Relaxed structures: amorphous SiO2/HfO2 with an oxide layer of 75% Pa and 25% Li

Each slab has the added oxide between SiO2 below and HfO2 above. Learned potentials melted, quenched and relaxed it. DFT then relaxed only its middle, for up to 12 steps.

A slab (Hf24Li2O112Pa6Si24), relaxed in r2SCAN:
168
Lattice="10.5 0 0 0 10.5 0 0 0 29" pbc="T T F"
O 9.98 6.447 5.112
O 8.835 9.25 5.133
O 8.344 1.584 5.54
O 1.002 4.284 5.459
Si 9.176 7.733 5.751
O 4.013 0.08 5.914
O 3.7 4.014 5.876
O 8.813 4.104 5.854
O 7.734 7.048 5.943
O 5.351 8.254 5.907
O 2.123 1.965 5.979
Si 10.143 5.045 5.953
Si 8.335 0.041 6.062
O 6.27 3.27 6.124
Si 2.203 3.553 6.284
O 1.362 9.98 6.338
Si 7.845 2.907 6.375
O 6.756 10.362 6.401
O 5.545 5.747 6.494
Si 5.262 9.753 6.53
Si 2.582 0.539 6.566
Si 6.294 7.138 6.624
Si 5.084 4.227 6.692
O 10.095 8.07 7.048
O 9.394 0.018 7.317
Si 0.196 9.522 7.403
O 10.331 5.324 7.555
O 1.98 3.914 7.872
O 7.871 2.614 7.99
O 4.989 9.603 8.117
O 2.798 0.661 8.166
O 6.611 7.559 8.171
O 4.756 4.007 8.262
Si 0.583 4.335 8.602
O 10.26 2.956 8.775
O 0.914 9.46 8.852
Si 6.194 8.892 8.968
O 7.448 9.838 9.218
Si 2.37 10.018 9.285
Si 8.763 2.701 9.355
O 3.136 8.602 9.458
Si 4.621 4.717 9.745
O 4.159 6.285 9.757
O 0.963 5.1 9.912
O 8.678 1.354 10.238
O 8.438 3.926 10.39
O 6.049 4.595 10.431
Si 4.092 7.756 10.444
O 5.617 8.4 10.396
Si 7.9 0 10.641
O 2.429 0.23 10.728
O 3.599 4.058 10.857
Si 7.311 4.514 11.428
Si 0.535 5.414 11.41
O 10.089 6.664 11.426
O 8.811 9.415 11.421
O 6.525 0.225 11.484
O 7.521 6.035 12.013
O 3.791 8.082 11.981
O 1.953 5.836 12.105
O 0.084 4.033 12.153
Si 1.968 0.137 12.271
Si 3.1 4.666 12.279
Hf 8.677 7.671 12.355
O 0.99 1.445 12.472
Li 1.982 7.814 12.716
O 6.987 3.693 12.792
O 0.972 9.504 12.802
Si 0.92 2.96 13.047
Pa 5.418 9.681 12.96
O 2.442 3.476 13.141
O 3.306 0.017 13.226
O 4.16 5.444 13.195
Li 6.097 5.533 13.418
O 8.46 1.104 13.515
O 7.153 8.553 13.543
O 5.756 1.011 13.949
O 9.85 7.718 13.962
Pa 9.939 0.154 14.356
O 0.113 2.7 14.394
Si 3.879 6.468 14.522
O 5.39 7.049 14.45
O 2.726 7.643 14.485
Pa 6.987 2.482 14.719
O 5.032 9.418 15.202
O 2.354 1.48 15.414
O 5.454 3.559 15.462
O 8.543 9.417 15.615
O 0.842 9.489 15.63
Pa 3.004 9.745 15.627
O 8.174 3.985 15.677
O 0.389 5.21 15.747
Hf 6.817 7.89 15.718
O 3.49 5.535 15.758
Pa 0.082 7.25 15.875
O 9.301 1.363 16.077
Hf 10.028 3.451 16.177
O 8.486 6.762 16.193
O 6.07 6.16 16.703
Si 2.381 2.035 16.928
Hf 4.702 4.626 17.032
O 7.013 1.626 17.215
O 3.191 8.354 17.163
Hf 8.22 0.001 17.364
O 0.908 2.521 17.517
O 6.872 8.858 17.491
O 2.827 0.581 17.58
O 3.449 3.065 17.562
Hf 7.714 5.377 17.663
O 0.209 7.54 17.913
O 9.364 4.079 18.068
O 6.345 3.977 18.304
O 9.894 10.233 18.449
O 3.819 5.825 18.661
O 7.452 6.649 19.002
Hf 3.526 8.022 19.089
Hf 6.931 2.151 19.184
O 4.691 9.756 19.19
O 7.337 0.127 19.279
Hf 0.051 3.114 19.433
Hf 0.075 8.774 19.481
O 1.174 4.674 19.561
Hf 6.918 8.523 19.579
O 2.066 9.526 19.599
Pa 3.398 0.716 19.678
O 5.138 2.017 20.14
O 8.747 2.427 20.109
O 1.753 2.041 20.169
Hf 2.847 5.227 20.191
O 2.016 7.101 20.202
O 5.2 7.556 20.212
O 8.831 8.194 20.236
O 3.487 3.676 21.822
O 6.992 3.68 21.825
O 10.489 3.677 21.819
O 3.502 8.93 21.83
O 6.998 8.931 21.834
O 10.493 8.926 21.831
O 3.493 1.154 22.02
O 6.994 1.157 22.026
O 10.494 1.153 22.013
O 3.493 6.406 22.017
O 6.993 6.407 22.024
O 10.494 6.406 22.017
Hf 1.742 2.271 22.304
Hf 5.242 2.272 22.311
Hf 8.745 2.272 22.307
Hf 1.744 7.522 22.312
Hf 5.245 7.523 22.316
Hf 8.745 7.525 22.317
Hf 3.49 4.936 23.404
Hf 6.992 4.937 23.408
Hf 10.491 4.935 23.402
Hf 3.495 10.188 23.411
Hf 6.995 10.189 23.416
Hf 10.496 10.19 23.409
O 1.742 0.839 23.835
O 5.242 0.839 23.84
O 8.748 0.84 23.837
O 1.74 3.646 23.772
O 5.241 3.646 23.778
O 8.742 3.648 23.776
O 1.742 6.086 23.833
O 5.239 6.086 23.839
O 8.744 6.087 23.837
O 1.747 8.897 23.781
O 5.245 8.899 23.786
O 8.745 8.898 23.789

A slab (Hf24Li2O112Pa6Si24), relaxed in r2SCAN:
168
Lattice="10.5 0 0 0 10.5 0 0 0 29" pbc="T T F"
O 6.786 10.088 5.058
O 1.712 0.873 5.187
O 9.535 0.22 5.264
O 4.285 0.281 5.252
O 4.627 8.132 5.318
O 7.779 2.079 5.618
O 3.583 2.873 5.61
O 4.343 5.45 5.565
O 2.183 6.984 5.633
Si 5.308 9.598 5.669
Si 8.001 0.454 5.796
Si 3.167 1.306 5.819
O 9.868 6.897 5.943
Si 0.483 0.132 5.998
Si 3.774 6.914 6.029
O 8.024 4.979 6.209
O 0.832 9.074 6.272
Si 4.42 4.039 6.393
Si 0.841 7.464 6.421
Si 7.532 3.424 6.542
O 5.934 3.531 6.6
Si 8.569 6.41 6.832
O 7.524 7.674 7.074
O 5.565 9.463 7.266
O 7.997 10.326 7.325
O 0.487 0.898 7.445
O 3.092 1.121 7.424
O 3.866 6.94 7.674
Si 7.041 9.083 7.828
O 8.294 2.97 7.893
O 3.903 4.361 7.907
O 1.005 6.893 7.945
O 9.058 6.115 8.342
Si 1.804 0.98 8.39
Si 3.947 5.738 8.78
Si 10.373 6.625 9.117
O 6.677 1.343 9.263
O 2.08 10.182 9.316
O 1.626 2.24 9.422
Si 7.792 2.512 9.377
Li 1.639 4.239 9.41
O 6.981 9.178 9.424
O 5.373 5.659 9.598
O 2.817 5.877 9.892
O 10.061 8.012 9.881
O 4.688 10.357 9.875
Si 6.267 0.005 10.074
O 9.07 1.912 10.167
O 7.091 3.734 10.157
O 0.305 5.501 10.18
Si 3.221 10.198 10.476
Si 6.119 4.851 10.807
Si 1.869 2.22 11.085
O 3.146 8.8 11.257
O 9.836 10.116 11.337
O 2.946 1.044 11.367
O 2.232 3.737 11.371
Si 9.685 8.507 11.382
Si 9.603 1.198 11.524
O 6.716 0.086 11.6
O 7.08 5.795 11.699
O 4.992 4.199 11.813
O 8.175 8.138 11.787
O 0.52 1.874 11.891
Pa 1.776 5.855 11.859
O 5.47 7.746 12.019
Si 6.974 7.252 12.413
O 0.23 7.802 12.43
Si 4.056 8.33 12.545
O 8.603 1.489 12.745
Si 7.089 0.917 12.943
O 6.106 2.184 13.003
Si 5.011 3.345 13.218
O 3.067 7.217 13.205
O 4.409 9.649 13.409
O 1.066 5.171 13.465
O 1.812 9.965 13.743
O 3.619 2.712 13.793
O 7.165 7.285 14.014
O 7.024 10.494 14.23
Li 1.846 3.492 14.279
O 5.431 4.303 14.482
Pa 0.937 8.378 14.633
Pa 3.461 0.245 14.923
O 1.91 1.562 15.558
O 8.152 5.149 15.644
O 10.399 9.901 15.62
O 5.088 1.608 15.824
O 2.442 4.616 15.845
O 2.677 8.683 15.788
O 10.389 6.878 15.866
O 8.483 1.592 16.035
Pa 7.665 7.032 16.082
Hf 6.685 0.224 16.183
Pa 4.302 3.651 16.176
O 4.963 9.565 16.235
Hf 0.091 1.282 16.386
O 10.343 3.509 16.488
Hf 8.286 3.438 16.742
Hf 0.827 5.356 16.835
O 5.624 6.714 16.865
O 7.541 9.033 17.007
O 6.232 4.003 17.401
Hf 4.057 8.061 17.397
O 2.267 6.715 17.611
O 3.389 3.017 17.885
O 0.726 0.874 18.149
O 6.802 0.927 18.051
O 7.969 6.323 18.135
O 2.871 9.533 18.357
O 8.47 3.032 18.599
O 0.273 5.456 18.776
O 9.426 9.695 18.793
Hf 6.053 5.524 18.873
O 4.282 6.477 19.043
O 5.457 8.973 18.954
Hf 7.468 9.661 19.165
Hf 6.831 2.378 19.494
Pa 0.783 9.775 19.526
Hf 2.2 6.404 19.612
O 4.956 1.276 19.837
O 5.306 3.852 19.783
Hf 9.121 6.358 19.849
Hf 3.552 2.808 19.873
O 0.323 7.703 19.855
Hf 4.053 9.978 19.952
O 2.448 0.935 20.348
O 2.505 4.524 20.331
O 7.618 4.963 20.265
O 7.874 7.964 20.28
O 7.636 0.804 20.402
O 2.671 8.265 20.432
O 3.873 2.803 22.015
O 9.124 2.799 22.012
O 3.873 6.301 22.014
O 9.123 6.297 22.012
O 3.873 9.8 22.014
O 9.122 9.797 22.013
O 1.345 2.799 22.211
O 6.595 2.798 22.209
O 1.345 6.3 22.209
O 6.594 6.298 22.207
O 1.345 9.8 22.21
O 6.594 9.798 22.208
Hf 2.457 1.05 22.498
Hf 7.707 1.048 22.494
Hf 7.708 4.548 22.494
Hf 2.458 4.551 22.498
Hf 7.707 8.049 22.495
Hf 2.459 8.05 22.497
Hf 5.122 2.798 23.6
Hf 10.37 2.798 23.598
Hf 5.121 6.298 23.598
Hf 10.37 6.297 23.598
Hf 5.121 9.797 23.599
Hf 10.371 9.797 23.599
O 1.016 1.048 24.022
O 6.266 1.048 24.021
O 3.824 1.052 23.973
O 9.073 1.051 23.97
O 1.014 4.548 24.02
O 6.266 4.547 24.02
O 9.074 4.55 23.971
O 3.824 4.555 23.974
O 1.016 8.049 24.022
O 6.267 8.047 24.018
O 9.073 8.049 23.97
O 3.824 8.051 23.973

A slab (Hf24Li2O112Pa6Si24), relaxed in r2SCAN:
168
Lattice="10.5 0 0 0 10.5 0 0 0 29" pbc="T T F"
O 7.659 10.104 5.248
O 9.969 1.146 5.345
O 10.209 9.089 5.258
O 5.078 9.391 5.322
O 5.818 1.536 5.362
O 4.571 6.675 5.439
O 2.568 8.235 5.458
O 1.618 2.688 5.608
Si 6.171 0 5.824
O 4.926 4.071 5.809
O 2.42 5.132 5.849
Si 9.177 10.267 5.778
Si 4.148 8.184 5.912
O 7.561 3.459 5.997
Si 1.2 8.951 5.972
O 1.77 10.483 5.984
Si 0.911 1.338 6.114
Si 6.017 2.934 6.202
Si 4.015 5.354 6.227
Si 1.333 4.062 6.443
O 10.188 4.301 6.449
Si 8.727 3.839 7.087
O 0.701 8.116 7.276
O 9.097 10.41 7.418
O 6.209 0.022 7.454
O 4.386 8.223 7.535
O 0.667 1.459 7.714
O 5.759 2.565 7.772
O 4.184 5.686 7.836
O 8.077 5.046 7.948
O 1.819 3.884 7.964
O 8.884 2.545 8.06
Si 9.695 1.157 8.304
Si 5.887 1.155 8.563
Si 4.749 7.035 8.595
O 6.361 6.863 8.805
Si 0.97 7.788 8.811
O 4.337 0.408 8.875
O 1.329 6.225 8.963
Li 7.217 8.552 9.082
Si 7.121 5.446 9.235
O 2.191 8.934 9.187
Si 1.792 4.722 9.38
O 10.164 8.229 9.681
Si 3.879 9.403 9.652
O 9.979 0.86 9.842
O 6.907 1.146 9.812
O 5.958 4.429 9.78
O 4.103 7.662 9.904
O 3.266 4.651 10.044
O 5.782 9.328 10.082
O 0.729 4.085 10.438
O 8.104 5.956 10.397
O 4.304 2.352 10.71
Si 4.597 3.968 10.654
O 8.164 9.478 10.709
Si 6.772 10.332 10.822
Si 9.604 8.822 11.076
O 3.592 10.084 11.123
Si 0.282 1.014 11.249
O 1.855 1.427 11.308
Si 3.455 1.158 11.493
O 1.489 6.725 11.716
O 0.043 9.962 11.814
Si 8.56 6.15 11.948
O 10.08 2.281 11.984
Si 0.158 3.828 11.95
O 4.845 4.525 12.139
O 9.354 7.583 12.091
O 6.492 0.354 12.305
O 9.457 4.866 12.295
O 7.305 6.237 12.934
O 4.076 1.266 13.016
Pa 2.25 7.834 13.033
O 4.32 7.428 13.141
O 1.202 4.009 13.158
Hf 5.443 5.882 13.403
O 2.565 9.849 13.488
Si 5.577 0.82 13.573
O 6.095 2.135 14.348
O 5.53 10.085 14.63
O 2.298 6.293 14.785
O 0.394 1.014 15.129
Hf 1.377 4.439 15.058
O 5.319 5.066 15.169
O 0.936 8.809 15.167
Pa 2.252 0.196 15.31
O 2.851 3.206 15.447
Li 9.767 9.749 15.462
O 10.206 3.522 15.895
Pa 5.059 3.151 15.991
O 3.298 8.916 16.213
O 0.307 5.98 16.336
Hf 1.747 7.46 16.481
Hf 5.2 9.525 16.496
O 4.163 1.036 16.608
O 5.848 7.724 16.756
O 8.987 0.239 16.948
Hf 10.31 1.698 16.994
Hf 9.351 4.905 17.25
O 6.693 2.795 17.291
O 1.602 0.602 17.397
O 7.557 5.514 17.491
O 8.378 8.13 17.923
O 4.3 3.399 17.965
O 0.888 8.539 18.022
O 1.48 3.025 18.052
O 6.263 10.163 18.125
O 2.463 6.562 18.191
O 9.303 3.104 18.269
Hf 3.266 1.73 18.43
Hf 6.659 7.079 18.401
Pa 8.534 9.904 18.933
O 10.223 5.369 19.04
O 3.416 10.198 19.005
O 10.292 0.927 19.154
O 5.336 5.477 19.151
Pa 6.404 3.256 19.342
O 4.899 8.061 19.388
Hf 1.374 9.998 19.426
Hf 0.698 7.052 19.62
O 4.862 1.607 19.735
Pa 0.427 3.264 19.727
Hf 3.744 6.462 19.698
Hf 5.312 10.052 19.871
O 7.482 1.3 20.116
O 10.155 8.714 20.061
O 2.027 1.587 20.162
O 7.611 4.605 20.214
O 7.217 8.661 20.151
O 2.138 5.039 20.258
O 2.292 8.204 20.271
O 0.901 3.165 21.832
O 6.151 3.167 21.836
O 0.906 6.668 21.835
O 6.154 6.665 21.835
O 0.904 10.169 21.835
O 6.154 10.168 21.837
O 3.429 3.167 22.034
O 8.68 3.166 22.032
O 3.433 6.665 22.033
O 8.682 6.666 22.03
O 3.432 10.167 22.033
O 8.681 10.166 22.039
Hf 2.318 1.415 22.318
Hf 7.569 1.416 22.322
Hf 2.319 4.916 22.319
Hf 7.568 4.916 22.319
Hf 2.321 8.416 22.319
Hf 7.57 8.416 22.321
Hf 4.904 3.166 23.424
Hf 10.155 3.165 23.42
Hf 4.906 6.664 23.422
Hf 10.155 6.665 23.42
Hf 4.906 10.166 23.422
Hf 10.158 10.165 23.423
O 0.954 1.417 23.792
O 3.761 1.416 23.845
O 6.202 1.418 23.794
O 9.012 1.418 23.847
O 0.951 4.915 23.79
O 3.76 4.917 23.848
O 6.201 4.915 23.793
O 9.01 4.916 23.843
O 0.953 8.417 23.791
O 3.762 8.417 23.844
O 6.203 8.414 23.793
O 9.012 8.413 23.847

A slab (Hf24Li2O112Pa6Si24), relaxed in r2SCAN:
168
Lattice="10.5 0 0 0 10.5 0 0 0 30" pbc="T T F"
O 7.376 3.233 5.365
O 6.539 0.26 5.773
Si 7.037 1.801 6.15
O 9.09 5.178 6.266
O 6.461 5.6 6.319
Si 7.638 4.477 6.406
O 8.537 1.467 6.678
O 10.352 9.984 6.735
O 4.227 7.091 6.779
O 6.605 8.215 6.838
O 5.668 2.308 6.89
O 0.634 2.072 6.958
O 10.481 7.232 6.994
Si 6.073 9.755 6.99
Si 5.798 6.813 7.148
O 4.453 9.65 7.127
Si 9.944 0.983 7.265
O 2.06 8.692 7.26
O 3.15 3.108 7.355
O 0.946 4.693 7.367
Si 10.15 5.696 7.391
Si 0.469 8.68 7.511
Si 3.575 8.362 7.597
Si 1.544 3.213 7.696
O 7.687 3.846 7.904
Si 4.573 2.698 8.016
O 6.627 10.364 8.406
O 5.784 6.479 8.756
O 9.738 0.863 8.865
O 5.279 3.87 8.931
O 9.519 5.755 8.884
O 4.537 1.378 8.972
O 0.088 8.867 9.093
O 3.736 7.984 9.186
O 1.504 2.949 9.284
Si 6.876 3.673 9.289
Si 5.978 0.838 9.537
Si 4.552 6.731 9.749
O 6.932 2.124 9.848
Si 10.143 10.212 9.906
O 7.612 4.715 10.318
Si 8.779 5.908 10.338
O 0.975 0.398 10.604
O 8.04 7.335 10.646
O 5.553 10.237 10.602
Si 1.515 1.994 10.668
O 4.083 5.734 10.78
O 8.889 9.857 10.835
O 3.028 1.864 11.254
O 9.983 5.82 11.416
Si 8.26 8.599 11.71
O 0.515 2.582 11.795
Li 3.942 4.56 12.116
O 1.772 7.251 12.051
O 4.3 8.35 12.06
Si 5.367 9.623 12.08
O 6.833 9.016 12.381
Si 0.597 6.207 12.551
Li 1.234 10.104 12.577
Si 3.6 1.52 12.792
O 1.401 4.77 12.764
O 9.331 8.276 12.818
O 4.843 0.442 12.874
Si 3.187 7.436 12.925
Si 0.465 3.471 13.162
O 3.977 3.008 13.34
O 2.418 0.737 13.535
O 3.637 5.964 13.463
O 9.506 3.884 13.625
O 0.073 6.539 14.048
O 0.002 10.4 13.987
O 2.721 8.372 14.153
O 7.278 6.164 14.337
O 1.283 2.928 14.48
O 7.296 1.665 14.759
Hf 9.82 8.522 14.803
Pa 3.194 4.363 15.027
O 5.287 4.781 15.341
Pa 8.944 5.174 15.346
O 5.005 7.523 15.295
O 8.202 9.565 15.297
Pa 1.154 0.767 15.4
Si 6.05 6.295 15.406
Si 8.047 0.6 15.759
O 0.957 9.128 15.949
O 3.87 2.728 16.091
Hf 6.123 2.686 16.108
O 7.607 3.846 16.341
O 9.548 7.119 16.302
Pa 3.176 8.211 16.261
O 9.571 0.993 16.397
O 2.95 5.998 16.438
O 3.226 10.432 16.408
O 10.385 4.781 16.718
O 6.8 6.386 16.817
O 6.895 0.872 16.922
O 1.443 1.863 17.359
O 4.336 7.943 18.099
Pa 3.34 1.118 18.231
O 5.432 2.506 18.222
Pa 10.327 6.339 18.325
O 1.702 7.611 18.275
Hf 10.202 0.967 18.616
O 8.533 4.997 18.65
O 8.52 7.498 18.614
O 8.561 10.202 18.645
O 1.504 10.304 18.628
O 8.547 2.221 18.687
O 1.676 5.027 18.663
O 5.034 5.231 18.679
O 5.076 10.441 18.678
Hf 6.902 6.233 18.787
Hf 3.284 6.272 18.919
Hf 6.895 1.027 18.989
O 3.255 2.583 19.787
O 0.117 2.436 19.95
Hf 5.131 3.699 20.045
Hf 8.601 3.628 20.113
O 6.544 7.753 20.073
Hf 1.553 8.928 20.098
Hf 8.56 8.857 20.109
Hf 4.911 8.959 20.084
Hf 1.551 3.771 20.198
O 10.399 7.727 20.15
O 6.753 2.492 20.431
O 3.269 7.677 20.394
O 6.829 4.98 20.537
O 3.273 10.269 20.533
O 10.269 10.257 20.53
O 10.312 4.938 20.561
O 3.352 4.981 20.613
O 6.816 10.208 20.592
O 1.557 3.837 22.231
O 5.051 3.838 22.229
O 8.554 3.843 22.225
O 1.551 9.089 22.227
O 5.06 9.09 22.226
O 8.55 9.091 22.228
O 1.553 1.114 22.427
O 5.056 1.114 22.421
O 8.554 1.119 22.412
O 1.556 6.363 22.423
O 5.054 6.365 22.419
O 8.553 6.366 22.42
Hf 3.303 0.001 22.71
Hf 10.301 0.001 22.711
Hf 3.304 5.249 22.715
Hf 6.803 5.25 22.71
Hf 10.303 5.252 22.71
Hf 6.806 10.498 22.71
Hf 1.554 2.587 23.815
Hf 5.056 2.583 23.812
Hf 8.554 2.585 23.807
Hf 1.554 7.835 23.811
Hf 5.055 7.835 23.81
Hf 8.553 7.835 23.811
O 3.305 1.436 24.238
O 6.808 1.434 24.235
O 10.299 1.437 24.238
O 3.303 3.877 24.189
O 6.802 3.876 24.18
O 10.302 3.878 24.182
O 3.305 6.687 24.238
O 6.802 6.684 24.237
O 10.303 6.687 24.236
O 3.304 9.128 24.179
O 6.803 9.127 24.186
O 10.299 9.128 24.183

A slab (Hf24Li2O112Pa6Si24), relaxed in r2SCAN:
168
Lattice="10.5 0 0 0 10.5 0 0 0 29" pbc="T T F"
O 6.931 1.698 5.015
O 6.355 4.455 5.245
O 7.755 9.486 5.239
O 8.863 3.273 5.364
O 6.727 7.056 5.514
O 9.401 7.14 5.602
Si 7.271 3.165 5.659
Si 6.895 0.259 5.817
O 5.298 10.439 5.819
O 0.881 2.665 5.852
O 4.234 6.1 5.929
Si 8.002 7.991 5.901
Si 5.842 5.8 6.06
O 1.516 6.285 6.068
O 3.029 1.208 6.437
Si 10.006 3.238 6.501
O 3.01 3.944 6.459
Si 10.464 6.344 6.608
Si 2.876 5.554 6.653
Si 2.219 2.569 6.771
O 10.113 4.796 6.947
Si 4.367 0.51 7.022
O 7.133 3.147 7.272
O 7.339 0.576 7.375
O 8.03 8.326 7.486
O 6.109 5.636 7.647
O 9.803 2.257 7.82
O 5.075 1.674 7.925
O 10.271 7.116 8.032
O 4.183 9.731 7.984
Si 6.678 1.872 8.142
O 2.779 5.827 8.253
O 1.797 2.549 8.351
O 0.501 0.141 8.64
Si 8.895 7.682 8.69
Si 0.474 1.744 8.842
O 5.954 7.931 8.877
Si 6.41 6.389 9.036
O 1.511 8.386 9.144
Si 4.713 8.868 9.27
O 8.008 6.503 9.366
Si 2.366 7.015 9.36
O 7.067 2.067 9.669
O 9.41 8.775 9.742
Si 0.406 9.415 9.697
O 3.718 7.734 9.867
O 5.681 5.533 10.171
O 0.474 1.965 10.453
O 1.595 6.228 10.525
O 5.145 9.867 10.46
O 0.577 9.982 11.208
Si 6.884 2.309 11.264
O 3.5 4.736 11.505
Si 5.116 4.845 11.511
O 5.654 3.318 11.572
Si 0.908 0.996 11.712
O 8.244 2.987 11.833
Si 2.048 5.361 11.798
O 6.662 0.864 11.94
Si 5.878 9.953 11.908
O 2.49 0.865 12.108
O 0.886 4.278 12.07
O 6.865 8.726 12.259
O 5.57 5.776 12.759
O 0.109 1.622 12.972
O 2.113 6.359 13.114
O 4.68 10.012 13.062
Pa 9.721 3.583 13.201
O 10.075 7.188 13.283
Si 3.256 0.273 13.416
Pa 8.082 7.721 13.838
O 8.322 5.214 14.026
Si 0.802 6.494 14.102
O 2.372 9.663 14.242
O 3.544 1.499 14.409
O 6.4 2.249 14.42
O 3.777 4.424 14.635
Hf 4.864 6.08 14.572
O 8.025 9.79 14.589
O 0.486 4.997 14.661
O 6.366 7.564 14.84
Li 5.513 9.342 14.849
O 8.94 2.791 15.039
Li 2.001 4.007 15.342
O 1.149 7.546 15.317
O 3.783 7.647 15.254
Si 2.454 8.543 15.416
Pa 4.832 2.731 15.542
Pa 7.741 0.97 15.793
O 6.051 5.012 15.798
O 5.884 0.363 16.037
O 8.854 7.134 15.985
Pa 8.134 4.779 16.187
O 9.902 10.138 16.527
O 3.02 3.055 16.73
O 6.829 2.8 16.908
O 2.415 9.118 16.932
O 9.89 4.108 17.186
Pa 9.739 8.526 17.517
O 7.785 9.928 18.08
O 7.586 4.876 18.319
O 4.8 1.828 18.549
O 4.819 7.131 18.52
O 1.204 1.761 18.569
O 1.153 7.376 18.552
O 8.212 7.413 18.604
Hf 3.093 8.309 18.63
O 4.752 9.618 18.587
Hf 2.992 2.937 18.659
O 8.373 2.134 18.782
Hf 6.43 3.201 18.948
Hf 10.204 3.171 18.864
Hf 6.447 8.561 18.88
O 4.517 4.295 18.956
O 1.62 4.319 19.216
O 10.042 9.923 19.538
Hf 8.292 0.523 19.975
O 2.711 9.733 19.998
Hf 1.149 0.505 20.135
Hf 4.732 0.505 20.056
O 9.803 4.693 20.085
Hf 4.878 5.857 20.108
Hf 8.175 5.902 20.058
Hf 1.008 6.052 20.082
O 6.565 9.86 20.376
O 3.004 1.799 20.53
O 6.441 1.843 20.526
O 6.532 4.635 20.489
O 2.981 6.85 20.451
O 6.455 7.197 20.528
O 10.022 1.795 20.628
O 9.885 7.121 20.639
O 1.21 0.675 22.22
O 4.712 0.676 22.22
O 8.208 0.67 22.217
O 1.204 5.924 22.218
O 4.71 5.926 22.215
O 8.213 5.919 22.216
O 1.21 3.2 22.409
O 4.71 3.202 22.406
O 8.21 3.195 22.412
O 8.211 8.447 22.409
O 1.21 8.45 22.409
O 4.709 8.452 22.407
Hf 2.959 2.085 22.701
Hf 6.458 2.082 22.702
Hf 9.96 2.082 22.701
Hf 2.958 7.336 22.698
Hf 6.459 7.334 22.697
Hf 9.959 7.33 22.702
Hf 1.209 4.668 23.8
Hf 4.71 4.669 23.797
Hf 8.21 4.667 23.8
Hf 1.21 9.917 23.802
Hf 4.711 9.918 23.8
Hf 8.21 9.916 23.8
O 2.96 0.71 24.172
O 6.46 0.709 24.176
O 9.957 0.707 24.172
O 2.96 3.519 24.226
O 6.457 3.52 24.227
O 9.961 3.517 24.227
O 2.958 5.96 24.168
O 6.459 5.961 24.168
O 9.957 5.958 24.177
O 2.961 8.768 24.228
O 6.459 8.768 24.223
O 9.96 8.767 24.228
